Relaxed structures from a DFT study of these cases:
- W on In's site near the interface of amorphous Al2O3 on amorphous In3GaZn2O8
- W on In's site with added H near the interface of amorphous Al2O3 on amorphous In3GaZn2O8

They can include metastable forms and reference structures, such as a clean host or a free molecule. Learned potentials proposed many of the starting structures, and made any amorphous part.

A periodic cell (Al52Ga10HIn29O158WZn20, charge +4), relaxed in r2SCAN:
271
Lattice="11 0 0 0 11 0 0 0 26.1985" pbc="T T T"
O 0.293 10.046 0.229
O 7.508 9.462 0.285
In 8.195 3.512 0.408
O 5.4 7.115 0.381
In 2.529 3.73 0.644
Zn 3.562 0.332 0.745
Zn 6.884 0.237 0.777
O 9.164 5.194 0.969
Ga 5.68 5.278 0.987
O 5.995 3.233 1.126
In 3.411 7.449 1.124
In 9.381 9.11 1.09
O 1.284 7.723 1.166
O 3.82 5.207 1.423
In 0.055 6.011 1.418
Zn 0.042 2.394 1.641
O 9.173 2.229 1.684
O 3.258 9.67 1.734
O 3.292 2.025 1.906
Zn 1.322 9.718 1.969
O 1.018 3.963 2.284
O 5.843 0.132 2.428
O 9.475 7.478 2.396
O 0.868 0.779 2.584
O 8.874 10.515 2.596
O 6.492 5.716 2.678
Zn 8.431 5.748 2.685
In 5.335 2.144 2.767
O 3.978 7.275 3.167
Zn 4.124 5.188 3.407
Ga 2.345 1.534 3.476
Zn 8.889 2.759 3.496
In 4.296 9.489 3.549
Ga 10.329 0.093 3.555
O 0.598 6.509 3.632
O 0.266 9.443 3.665
O 7.174 2.003 3.911
O 9.445 4.541 3.988
Ga 10.239 7.745 4.093
In 7.282 10.739 4.112
O 4.709 3.524 4.214
O 6.158 8.976 4.232
O 3.555 0.375 4.303
In 0.659 4.436 4.331
Zn 2.339 7.128 4.285
In 6.396 6.928 4.519
O 10.07 1.563 4.598
O 2.672 5.296 4.839
O 1.796 2.569 4.911
O 8.548 7.167 4.97
O 2.965 8.719 5.23
Zn 1.207 9.512 5.407
O 8.9 10.242 5.539
In 6.348 2.904 5.6
O 6.857 5.019 5.647
O 10.87 8.122 5.912
Zn 4.358 0.509 6.045
O 6.401 0.553 5.987
In 8.964 5.07 6.007
In 3.204 3.849 6.135
O 0.099 4.847 6.341
O 5.227 6.979 6.276
In 9.178 1.123 6.452
Zn 1.236 1.562 6.539
O 4.578 2.372 6.652
In 8.885 8.458 6.726
O 8.159 3.029 6.778
O 1.324 10.639 6.933
Zn 0.407 6.593 7.053
In 3.9 8.26 7.093
Zn 5.9 5.498 7.285
O 10.679 1.889 7.582
O 9.36 6.516 7.608
O 2.172 2.865 7.748
O 4.396 10.297 7.652
O 1.799 7.776 7.937
O 7.241 8.868 7.918
In 6.487 10.861 7.989
O 4.236 4.725 8.073
Ga 0.981 9.495 8.298
O 8.386 0.647 8.398
In 4.048 2.592 8.716
In 7.809 2.838 8.845
O 5.987 1.767 9.032
In 0.441 3.107 9.022
O 6.854 5.025 9.004
O 10.256 9.277 8.989
Zn 8.748 5.712 9.206
O 4.473 7.931 9.192
O 9.501 3.953 9.699
In 6.629 8.077 9.695
Zn 2.269 7.489 9.848
In 4.016 10.082 9.821
O 1.919 9.672 9.933
O 3.37 1.083 10.015
In 4.829 5.383 9.99
In 9.416 0.119 10.103
O 6.143 10.06 10.316
O 10.915 1.484 10.445
O 1.809 3.844 10.431
O 8.582 7.3 10.447
Zn 1.581 0.556 10.629
Ga 10.241 8.201 10.588
O 0.533 6.93 10.715
O 4.636 3.423 10.778
O 7.991 1.752 10.887
Zn 6.01 1.996 11.045
O 3.233 6.348 11.103
O 6.077 6.694 11.288
Ga 3.013 2.895 11.586
In 9.331 3.02 11.7
O 10.076 9.742 11.66
In 1.395 5.354 11.891
Zn 7.911 6.263 11.968
O 4.072 9.468 12.107
Zn 5.814 10.499 12.203
O 2.218 1.38 12.331
In 4.519 7.386 12.436
O 10.996 3.567 12.63
O 8.092 4.548 12.665
O 5.378 1.269 12.755
O 2.815 4.144 12.95
O 8.685 7.696 13.281
O 7.493 10.334 13.307
O 10.178 0.971 13.432
Ga 10.657 10.094 13.442
Ga 0.938 1.672 13.558
O 0.692 8.543 13.743
In 2.661 9.452 13.663
O 0.55 5.774 13.846
O 6.136 8.199 13.9
O 3.35 7.427 14.061
W 7.778 8.851 14.232
Ga 5.9 2.05 14.297
O 5.676 3.889 14.281
Al 7.526 4.204 14.317
Al 10.923 4.212 14.263
Zn 3.819 4.466 14.445
O 7.731 2.398 14.451
O 1.316 10.934 14.451
O 0.879 2.883 14.901
Al 0.609 7.17 14.856
O 9.451 9.868 14.938
O 9.41 4.425 15.159
H 5.66 7.821 15.168
In 9.168 1.186 15.318
O 7.228 5.664 15.412
O 3.03 9.327 15.736
O 10.059 7.27 15.842
O 5.248 1.541 16.003
O 3.941 5.696 15.984
Al 8.905 5.919 16.027
Al 3.435 7.54 15.954
O 1.753 6.795 16.134
O 5.382 7.585 16.098
O 7.867 8.566 16.275
Al 1.798 10.48 16.251
O 2.935 3.494 16.366
Al 5.675 5.747 16.457
Al 9.752 8.932 16.466
Al 1.226 2.601 16.663
O 7.826 0.362 16.774
O 10.382 2.013 16.828
Al 2.258 5.164 16.769
O 2.043 1.071 16.858
O 0.297 9.672 16.923
Al 4.442 2.851 17.033
O 0.576 4.325 17.038
Al 6.054 0.391 17.098
O 5.677 4.123 17.3
Al 9.818 3.656 17.378
Al 6.46 8.269 17.441
O 5.405 9.807 17.381
O 8.094 2.948 17.628
O 8.893 5.227 17.622
O 6.603 6.399 17.928
O 3.703 7.687 17.905
Al 7.26 4.437 18.108
O 2.537 10.197 18.214
Al 8.044 1.356 18.285
Al 4.011 9.329 18.39
O 4.069 1.952 18.473
O 2.472 5.296 18.515
O 1.379 2.559 18.736
Al 0.829 9.577 18.69
Al 2.458 1.042 18.762
O 6.377 0.988 18.753
Al 2.685 6.92 19.131
O 10.062 9.062 19.134
O 10.152 3.481 19.189
Al 1.06 4.354 19.184
O 1.276 7.964 19.238
O 6.787 8.521 19.173
O 9.267 0.871 19.406
O 0.735 0.205 19.503
Al 10.829 1.84 19.514
O 10.986 5.736 19.485
Al 7.149 6.789 19.679
O 7.475 4.668 19.85
Al 10.592 7.412 19.928
Al 4.996 1.518 19.979
Al 9.374 5.024 19.972
O 8.85 6.802 20.034
O 4.467 9.374 20.104
Al 9.384 10.286 20.225
O 3.286 0.793 20.453
Al 6.237 9.696 20.464
O 3.423 6.712 20.718
O 1.77 4.25 20.931
O 5.918 6.308 20.861
O 5.835 2.81 20.964
O 7.899 10.03 21.017
O 5.72 0.341 21.179
O 0.361 1.888 21.237
Al 6.119 4.565 21.303
Al 0.854 0.174 21.441
O 1.878 9.735 21.441
Al 3.605 10.26 21.472
O 9.783 4.626 21.642
Al 2.846 5.407 21.735
O 0.03 7.415 21.651
O 10.305 10.384 21.698
Al 4.851 7.412 21.796
O 6.121 8.699 22.015
Al 1.259 3.049 22.126
Al 6.513 1.627 22.257
O 4.297 4.526 22.274
Al 1.578 8.134 22.398
Al 0.012 5.749 22.555
O 3.505 8.442 22.593
O 8.135 2.301 22.686
Al 7.531 9.542 22.684
O 7.12 4.836 22.812
O 1.794 6.301 22.833
O 2.659 2.369 23.005
Al 8.769 4.116 23.008
O 3.958 10.931 23.186
O 0.949 0.369 23.351
O 0.562 4.039 23.354
Al 10.398 10.004 23.419
O 6.984 0.067 23.501
Al 4.076 3.281 23.499
O 8.938 8.892 23.506
O 5.022 6.709 23.567
O 5.51 2.25 23.655
Al 2.579 0.788 23.817
O 9.694 5.853 23.78
O 0.675 8.802 23.872
Al 6.436 5.809 24.141
Al 4.051 8.061 24.233
Al 8.54 1.547 24.267
Al 5.362 10.904 24.301
Al 9.16 7.359 24.446
O 9.803 0.33 24.567
O 9.301 3.333 24.625
O 7.435 7.137 24.804
O 5.318 9.189 24.817
Al 0.03 3.817 24.998
O 3.947 3.355 25.277
Al 0.483 0.572 25.392
O 2.739 8.011 25.351
O 2.301 0.505 25.493
O 6.397 4.63 25.462
O 7.402 1.792 25.625
Al 5.638 2.6 25.569
Al 0.939 8.387 25.634
O 5.135 0.782 25.837
O 10.193 7.739 25.812
Al 6.472 8.256 25.807
O 0.469 2.301 25.873
O 0.967 4.941 25.98

A periodic cell (Al52Ga10HIn29O158WZn20, charge +2), relaxed in r2SCAN:
271
Lattice="11 0 0 0 11 0 0 0 26.1985" pbc="T T T"
O 0.298 10.053 0.21
O 7.522 9.463 0.263
In 8.211 3.52 0.369
O 5.417 7.12 0.376
In 2.534 3.723 0.626
Zn 3.568 0.325 0.716
Zn 6.896 0.236 0.767
O 9.163 5.199 0.965
Ga 5.687 5.277 0.975
O 6 3.231 1.105
In 3.413 7.442 1.106
O 1.28 7.724 1.147
In 9.387 9.103 1.081
O 3.825 5.202 1.404
In 0.053 6.013 1.401
Zn 0.038 2.383 1.618
O 9.167 2.239 1.67
O 3.255 9.67 1.716
O 3.288 2.014 1.885
Zn 1.319 9.719 1.954
O 1.016 3.952 2.262
O 5.848 0.119 2.409
O 9.448 7.476 2.398
O 0.863 0.776 2.577
O 8.863 10.512 2.583
In 5.339 2.131 2.742
O 6.486 5.711 2.673
Zn 8.426 5.728 2.688
O 3.946 7.264 3.145
Zn 4.128 5.182 3.403
Ga 10.322 0.083 3.543
Ga 2.347 1.534 3.467
Zn 8.871 2.739 3.492
In 4.278 9.468 3.542
O 0.577 6.495 3.603
O 0.249 9.43 3.642
O 7.16 1.978 3.913
O 9.422 4.521 3.99
Ga 10.211 7.725 4.101
In 7.272 10.716 4.124
O 4.706 3.507 4.179
O 6.145 8.952 4.21
O 3.554 0.366 4.282
In 0.642 4.424 4.307
Zn 2.316 7.109 4.276
In 6.417 6.912 4.539
O 10.039 1.536 4.593
O 2.66 5.276 4.821
O 1.778 2.564 4.896
O 8.545 7.149 5.003
O 2.944 8.709 5.205
Zn 1.188 9.499 5.384
In 6.307 2.888 5.592
O 6.844 5.004 5.645
O 8.878 10.204 5.555
O 10.867 8.09 5.893
Zn 4.343 0.487 6.039
O 6.386 0.523 5.998
In 8.949 5.034 6.034
In 3.148 3.861 6.178
O 5.159 6.916 6.23
O 0.09 4.846 6.303
In 9.135 1.094 6.455
Zn 1.177 1.577 6.532
O 4.53 2.359 6.629
O 8.103 2.999 6.764
In 8.92 8.444 6.813
O 1.225 10.648 6.892
Zn 0.389 6.566 7.061
In 3.877 8.22 7.081
Zn 5.859 5.474 7.284
O 10.606 2.006 7.507
O 4.365 10.25 7.603
O 9.342 6.457 7.656
O 2.125 2.841 7.759
O 1.792 7.748 7.883
O 7.204 8.784 7.937
In 6.454 10.79 8.009
O 4.189 4.689 8.065
Ga 0.93 9.463 8.24
O 8.352 0.614 8.397
In 4 2.526 8.714
In 7.747 2.824 8.838
O 10.178 9.146 8.802
O 5.949 1.721 9.02
O 6.797 4.957 8.975
In 0.382 3.074 9.063
O 4.456 7.9 9.17
Zn 8.651 5.7 9.275
O 9.425 3.937 9.693
Zn 2.196 7.472 9.819
In 6.599 8.039 9.758
In 3.963 10.008 9.8
O 3.331 0.978 9.929
O 1.833 9.614 9.87
In 4.771 5.304 10.008
In 9.319 0.168 10.152
O 6.104 10.042 10.276
O 10.921 1.407 10.354
O 1.739 3.892 10.419
Ga 10.141 8.144 10.437
Zn 1.57 0.504 10.614
O 0.454 6.91 10.643
O 8.499 7.228 10.579
O 4.553 3.331 10.768
O 7.96 1.783 10.894
Zn 5.922 1.846 11.034
O 3.157 6.334 11.054
O 6.008 6.579 11.268
O 9.915 9.663 11.496
Ga 2.899 2.98 11.614
In 9.135 3.207 11.74
In 1.296 5.398 11.912
O 3.887 9.439 11.987
O 2.148 1.431 12.266
Zn 7.802 6.476 12.339
In 4.47 7.409 12.33
Zn 5.756 10.257 12.268
O 10.842 3.763 12.57
O 5.548 1.054 12.748
O 7.934 4.611 12.753
O 2.8 4.241 12.947
O 6.55 8.669 13.047
Ga 10.146 9.828 13.399
O 10.25 0.739 13.501
Ga 0.98 1.468 13.649
In 2.602 9.465 13.678
O 0.589 8.636 13.783
O 0.556 5.84 13.902
O 3.456 7.516 14.028
O 8.405 7.244 14.169
Ga 6.005 1.83 14.325
O 5.66 3.659 14.261
Al 10.896 4.256 14.26
Al 7.471 4.108 14.405
O 7.831 2.315 14.468
Zn 3.852 4.298 14.471
W 7.749 8.993 14.462
O 1.696 0.061 14.588
O 0.853 2.87 14.811
Al 0.598 7.241 14.938
H 5.847 7.822 15.134
O 6.723 10.391 15.073
O 9.422 4.483 15.226
O 9.468 9.874 15.259
In 9.271 1.1 15.425
O 7.12 5.468 15.534
O 3.16 9.336 15.766
O 3.976 5.718 15.929
Al 8.806 6.176 15.888
Al 3.523 7.577 15.912
O 5.321 1.494 16.049
O 5.49 7.599 16.009
O 1.856 6.856 16.102
O 10.235 7.295 16.066
O 2.998 3.499 16.292
Al 1.978 10.531 16.303
Al 5.638 5.726 16.506
O 8.042 8.389 16.55
Al 1.248 2.644 16.602
Al 2.321 5.205 16.714
Al 6.289 0.187 16.823
O 10.447 2.113 16.834
Al 9.853 8.912 16.774
O 2.085 1.143 16.934
O 0.479 9.707 16.939
O 8.061 0.378 16.983
Al 4.504 2.807 17.023
O 0.656 4.378 16.975
Al 9.806 3.803 17.227
O 5.649 4.125 17.362
Al 6.54 8.225 17.501
O 5.528 9.745 17.453
O 8.109 3.021 17.611
O 8.874 5.359 17.552
O 3.79 7.699 17.893
Al 7.288 4.524 18.038
O 6.524 6.398 17.98
O 2.661 10.269 18.251
Al 7.995 1.463 18.359
Al 4.104 9.344 18.386
O 4.057 2.086 18.528
O 2.513 5.335 18.474
O 6.346 0.953 18.696
Al 0.951 9.642 18.664
Al 2.506 1.14 18.772
O 1.401 2.623 18.769
O 10.072 9.107 18.982
O 10.177 3.576 19.102
Al 1.08 4.403 19.114
Al 2.73 6.953 19.094
O 1.333 8.028 19.25
O 6.826 8.486 19.248
O 0.039 5.801 19.447
O 0.745 0.242 19.481
O 9.265 0.985 19.464
Al 10.832 1.924 19.455
Al 7.185 6.77 19.705
O 7.504 4.736 19.82
Al 5.057 1.538 19.91
Al 9.417 5.073 19.899
Al 10.632 7.458 19.887
O 8.899 6.848 20.036
O 4.503 9.374 20.128
Al 9.413 10.344 20.144
Al 6.278 9.723 20.441
O 3.317 0.842 20.461
O 3.456 6.741 20.696
O 5.894 2.83 20.935
O 1.777 4.303 20.91
O 5.953 6.328 20.904
O 7.944 10.077 20.989
O 5.739 0.364 21.176
O 0.363 1.921 21.21
Al 6.162 4.582 21.27
Al 0.873 0.21 21.381
O 1.926 9.786 21.442
Al 3.651 10.326 21.438
O 9.808 4.655 21.591
O 0.069 7.457 21.616
O 10.348 10.363 21.63
Al 2.875 5.436 21.706
Al 4.876 7.463 21.771
O 6.153 8.745 22.028
Al 1.278 3.081 22.078
Al 6.529 1.658 22.223
O 4.31 4.532 22.258
Al 1.618 8.162 22.368
Al 0.039 5.774 22.501
O 3.519 8.445 22.597
Al 7.577 9.576 22.648
O 8.159 2.308 22.66
O 7.153 4.833 22.798
O 1.815 6.321 22.81
O 2.661 2.379 22.987
Al 8.808 4.121 22.962
O 3.98 10.948 23.177
O 0.944 0.383 23.331
O 0.572 4.05 23.324
Al 10.435 10.018 23.362
O 7.026 0.087 23.505
Al 4.084 3.287 23.472
O 8.971 8.908 23.473
O 5.53 2.266 23.635
O 5.048 6.721 23.563
O 9.726 5.878 23.738
Al 2.583 0.791 23.784
O 0.701 8.816 23.854
Al 6.461 5.813 24.114
Al 8.528 1.525 24.23
Al 4.065 8.059 24.224
Al 5.386 10.905 24.28
Al 9.182 7.376 24.409
O 9.809 0.329 24.532
O 9.313 3.347 24.599
O 7.46 7.142 24.785
O 5.323 9.197 24.818
Al 0.045 3.817 24.964
O 3.956 3.356 25.256
O 2.75 8.008 25.344
Al 0.487 0.573 25.351
O 6.412 4.641 25.448
O 2.308 0.505 25.462
Al 5.647 2.602 25.546
O 7.414 1.797 25.607
Al 0.946 8.394 25.612
O 5.149 0.786 25.818
O 10.201 7.744 25.793
Al 6.486 8.255 25.784
O 0.473 2.299 25.851
O 0.97 4.937 25.964

A periodic cell (Al52Ga10HIn29O158WZn20, charge +4), relaxed in r2SCAN:
271
Lattice="11 0 0 0 11 0 0 0 26.1985" pbc="T T T"
O 0.328 10.043 0.239
O 7.536 9.462 0.282
In 8.213 3.527 0.41
O 5.429 7.098 0.403
In 2.541 3.71 0.637
Zn 6.938 0.24 0.805
Zn 3.612 0.307 0.768
O 9.181 5.201 0.987
Ga 5.689 5.256 1.005
O 6.006 3.222 1.133
In 3.434 7.425 1.143
In 9.403 9.111 1.093
O 1.306 7.715 1.196
O 3.827 5.188 1.427
In 0.066 6.013 1.435
Zn 0.043 2.419 1.642
O 9.179 2.235 1.693
O 3.267 9.647 1.746
O 3.29 2.016 1.904
Zn 1.333 9.707 1.984
O 1.024 3.971 2.299
O 5.833 0.123 2.42
O 9.435 7.489 2.411
O 0.854 0.785 2.569
O 8.841 10.531 2.575
O 6.486 5.686 2.697
Zn 8.419 5.751 2.693
In 5.332 2.134 2.762
O 3.967 7.232 3.193
Zn 4.076 5.147 3.415
Ga 10.31 0.111 3.508
Ga 2.327 1.542 3.466
Zn 8.859 2.747 3.505
O 0.214 9.444 3.645
In 4.261 9.464 3.577
O 0.543 6.502 3.651
O 7.155 1.987 3.928
O 9.403 4.526 4.003
Ga 10.174 7.74 4.114
In 7.242 10.712 4.111
O 4.664 3.487 4.212
O 6.124 8.945 4.232
O 3.497 0.351 4.293
In 0.607 4.424 4.341
Zn 2.296 7.101 4.271
In 6.337 6.893 4.53
O 10.039 1.534 4.607
O 1.75 2.558 4.904
O 2.623 5.277 4.851
O 8.486 7.133 4.994
O 2.911 8.693 5.212
Zn 1.153 9.491 5.368
In 6.286 2.873 5.608
O 8.798 10.201 5.568
O 6.782 4.988 5.677
O 10.793 8.118 5.917
Zn 4.265 0.507 6.04
O 6.305 0.532 5.96
In 8.893 5.048 6.02
In 3.133 3.837 6.158
O 5.171 6.958 6.295
In 9.101 1.094 6.434
O 0.029 4.811 6.354
Zn 1.158 1.535 6.502
O 4.508 2.362 6.664
O 8.104 3.001 6.785
In 8.803 8.431 6.772
O 1.282 10.616 6.882
Zn 0.324 6.565 7.041
In 3.814 8.224 7.085
Zn 5.806 5.462 7.308
O 10.619 1.759 7.606
O 9.281 6.482 7.643
O 4.302 10.269 7.621
O 2.084 2.838 7.733
O 1.712 7.753 7.887
In 6.381 10.812 7.95
O 7.154 8.834 7.988
O 4.154 4.696 8.116
Ga 0.867 9.471 8.222
O 8.265 0.621 8.352
In 3.955 2.555 8.729
In 7.699 2.8 8.847
O 10.122 9.213 8.881
O 5.889 1.691 9.021
In 0.358 3.036 9.004
O 6.766 4.935 9.029
Zn 8.634 5.655 9.23
O 4.347 7.934 9.192
O 9.445 3.906 9.676
Zn 2.125 7.478 9.798
In 6.468 8.065 9.76
In 3.876 10.055 9.778
O 1.751 9.657 9.862
In 9.299 0.09 10.022
O 3.254 1.046 9.993
In 4.785 5.279 10.055
O 1.748 3.71 10.432
Ga 10.059 8.106 10.449
O 5.976 10.025 10.416
O 10.803 1.417 10.453
O 8.402 7.21 10.487
Zn 1.48 0.526 10.624
O 0.391 6.885 10.653
O 4.587 3.314 10.794
O 7.934 1.729 10.864
Zn 5.942 1.816 11.03
O 3.077 6.261 10.988
O 5.88 6.667 11.392
O 9.677 9.614 11.537
Ga 2.97 2.822 11.637
In 9.287 3.003 11.672
In 1.317 5.252 11.797
O 3.673 9.423 11.963
Zn 7.789 6.315 12.142
O 2.173 1.281 12.343
Zn 5.459 10.33 12.329
In 4.14 7.362 12.401
O 10.979 3.402 12.644
O 8.165 4.562 12.687
H 6.426 8.144 12.664
O 5.407 1.147 12.776
O 2.848 4.156 12.932
O 5.867 8.617 13.297
Ga 10.22 9.898 13.277
O 10.206 0.768 13.48
Ga 0.932 1.545 13.636
O 8.149 7.807 13.56
In 2.477 9.651 13.621
O 0.522 5.726 13.711
O 0.532 8.68 13.666
O 2.815 7.492 13.952
O 5.778 3.766 14.239
Al 10.99 4.144 14.228
Ga 5.999 1.911 14.318
Al 7.596 4.115 14.313
O 7.839 2.31 14.421
Zn 3.95 4.446 14.421
Al 0.874 7.166 14.608
O 1.495 0.076 14.685
O 6.734 10.469 14.745
W 7.367 8.82 14.84
O 0.979 2.858 14.903
O 9.251 9.768 14.908
O 9.538 4.312 15.208
In 9.207 1.08 15.385
O 7.428 5.621 15.35
O 4.372 6.064 15.552
O 10.275 7.217 15.679
O 3.162 9.332 15.676
Al 3.412 7.562 15.845
O 6.104 7.877 15.834
Al 9.112 5.895 15.952
O 5.33 1.585 16.066
O 1.838 6.697 16.081
O 3.124 3.727 16.266
Al 5.927 5.901 16.316
Al 9.984 8.854 16.323
Al 2.001 10.531 16.344
Al 1.218 2.563 16.668
O 8.228 8.557 16.679
Al 2.157 5.135 16.809
O 7.967 0.393 16.921
O 2.225 1.17 16.928
O 10.444 1.986 16.855
O 0.424 9.683 16.921
Al 6.186 0.363 17.041
Al 4.562 2.969 17.024
O 0.607 4.286 17.035
O 5.781 4.269 17.193
Al 9.844 3.646 17.365
O 5.563 9.782 17.465
O 8.982 5.26 17.582
Al 6.685 8.3 17.597
O 8.133 2.98 17.677
O 3.836 7.675 17.793
O 6.68 6.473 17.918
Al 7.332 4.517 18.07
O 2.656 10.217 18.179
Al 8.078 1.402 18.384
Al 4.121 9.315 18.376
O 4.138 2.185 18.527
O 2.525 5.306 18.507
Al 0.915 9.603 18.711
O 6.393 0.998 18.751
Al 2.572 1.147 18.781
O 1.43 2.603 18.764
Al 2.816 6.932 19.087
O 10.204 3.499 19.194
Al 1.128 4.362 19.246
O 1.412 7.977 19.208
O 6.878 8.5 19.324
O 10.214 9.093 19.26
O 0.844 0.243 19.506
O 9.326 0.901 19.481
Al 10.891 1.855 19.533
O 0.073 5.755 19.495
Al 7.243 6.761 19.746
O 7.533 4.744 19.825
Al 10.697 7.437 19.949
Al 5.086 1.578 19.958
Al 9.457 5.045 19.976
O 8.952 6.817 20.062
O 4.523 9.365 20.114
Al 9.441 10.3 20.276
O 3.395 0.838 20.413
Al 6.291 9.714 20.52
O 3.514 6.709 20.695
O 5.995 6.321 20.922
O 5.95 2.825 20.976
O 1.84 4.257 20.959
O 7.95 10.083 21.075
O 5.745 0.358 21.201
O 0.427 1.902 21.257
Al 6.168 4.576 21.338
Al 3.698 10.335 21.449
Al 0.907 0.189 21.463
O 1.974 9.785 21.468
O 9.851 4.633 21.651
Al 2.921 5.427 21.734
O 0.13 7.427 21.667
O 10.368 10.404 21.741
Al 4.911 7.432 21.822
O 6.163 8.732 22.075
Al 1.322 3.057 22.153
Al 6.567 1.631 22.282
O 4.362 4.521 22.27
Al 1.661 8.154 22.422
Al 0.085 5.761 22.573
O 3.547 8.411 22.626
O 8.197 2.292 22.706
Al 7.589 9.557 22.728
O 7.188 4.832 22.834
O 1.872 6.298 22.846
O 2.719 2.361 23.013
Al 8.834 4.107 23.013
O 4.011 10.934 23.196
O 0.995 0.385 23.389
O 0.617 4.045 23.375
O 7.026 0.073 23.54
Al 4.126 3.288 23.507
O 8.998 8.896 23.533
Al 10.458 10.012 23.453
O 5.078 6.692 23.591
O 5.567 2.275 23.666
Al 2.634 0.784 23.842
O 9.76 5.862 23.79
O 0.736 8.808 23.895
Al 6.496 5.801 24.162
Al 8.583 1.543 24.292
Al 4.086 8.025 24.262
Al 5.402 10.874 24.325
Al 9.208 7.358 24.463
O 9.848 0.335 24.6
O 9.345 3.338 24.643
O 7.484 7.133 24.827
O 5.339 9.168 24.85
Al 0.067 3.828 25.011
O 3.983 3.357 25.282
Al 0.536 0.578 25.41
O 2.77 7.979 25.378
O 2.352 0.501 25.517
O 6.443 4.627 25.485
O 7.439 1.793 25.645
Al 5.669 2.586 25.576
Al 0.978 8.38 25.656
O 5.17 0.776 25.842
O 10.234 7.733 25.835
Al 6.503 8.241 25.83
O 0.526 2.313 25.889
O 0.991 4.953 25.998
